Relaxed crystal structures

LiYAg2Sb2 (P-3m1), relaxed in r2SCAN:
{"group": "P-3m1", "cell": {"a": 4.583, "c": 7.327}, "sites": [["Li", "1a", 0, 0, 0], ["Y", "1b", 0, 0, 0.5], ["Ag", "2d", "1/3", "2/3", 0.1368], ["Sb", "2d", "1/3", "2/3", 0.7342]]}

Ag5Al6 (C2/m), relaxed in r2SCAN:
{"group": "C2/m", "cell": {"a": 9.301, "b": 2.881, "c": 13.492, "beta": 90.57}, "sites": [["Ag", "2a", 0, 0, 0], ["Ag", "4i", 0.1748, 0, 0.2806], ["Ag", "4i", 0.2661, 0, 0.9029], ["Al", "4i", 0.0969, 0, 0.6388], ["Al", "4i", 0.367, 0, 0.5416], ["Al", "4i", 0.4585, 0, 0.1788]]}

Sr3Ag4Sb4 (Immm), relaxed in r2SCAN:
{"group": "Immm", "cell": {"a": 4.872, "b": 7.51, "c": 15.886}, "sites": [["Sr", "2a", 0, 0, 0], ["Sr", "4j", 0.5, 0, 0.3687], ["Ag", "8l", 0, 0.3088, 0.3306], ["Sb", "4h", 0, 0.1935, 0.5], ["Sb", "4i", 0, 0, 0.2172]]}

ScAg5 (C2/m), relaxed in r2SCAN:
{"group": "C2/m", "cell": {"a": 5.083, "b": 8.765, "c": 5.081, "beta": 109.69}, "sites": [["Sc", "2a", 0, 0, 0], ["Ag", "4g", 0, 0.3333, 0], ["Ag", "2d", 0, 0.5, 0.5], ["Ag", "4h", 0, 0.1689, 0.5]]}

ScAg5 (C2/m), relaxed in r2SCAN:
{"group": "C2/m", "cell": {"a": 9.334, "b": 4.04, "c": 5.976, "beta": 107.81}, "sites": [["Sc", "2a", 0, 0, 0], ["Ag", "2c", 0, 0, 0.5], ["Ag", "4i", 0.3333, 0, 0.168], ["Ag", "4i", 0.3334, 0, 0.6635]]}

Ag4Ga (I4/m), relaxed in r2SCAN:
{"group": "I4/m", "cell": {"a": 6.418, "c": 4.132}, "sites": [["Ag", "8h", 0.1993, 0.3939, 0], ["Ga", "2a", 0, 0, 0]]}

Ag4Ga (P21/m), relaxed in r2SCAN:
{"group": "P2_1/m", "cell": {"a": 5.001, "b": 4.694, "c": 7.577, "beta": 107.45}, "sites": [["Ga", "2e", 0.7182, 0.25, 0.7887], ["Ag", "2e", 0.9408, 0.25, 0.1916], ["Ag", "2e", 0.1248, 0.25, 0.6022], ["Ag", "2e", 0.3395, 0.25, -0.002], ["Ag", "2e", 0.5288, 0.25, 0.3952]]}

Ag5Al6 (C2/m), relaxed in r2SCAN:
{"group": "C2/m", "cell": {"a": 9.555, "b": 2.933, "c": 12.947, "beta": 87.15}, "sites": [["Ag", "2a", 0, 0, 0], ["Ag", "4i", 0.182, 0, 0.2686], ["Ag", "4i", 0.0899, 0, 0.6314], ["Al", "4i", 0.2687, 0, 0.909], ["Al", "4i", 0.3611, 0, 0.5479], ["Al", "4i", 0.4542, 0, 0.1839]]}

Ag4Ga (I4/m), relaxed in OFR2:
{"group": "I4/m", "cell": {"a": 6.332, "c": 4.14}, "sites": [["Ag", "8h", 0.1984, 0.393, 0], ["Ga", "2a", 0, 0, 0]]}
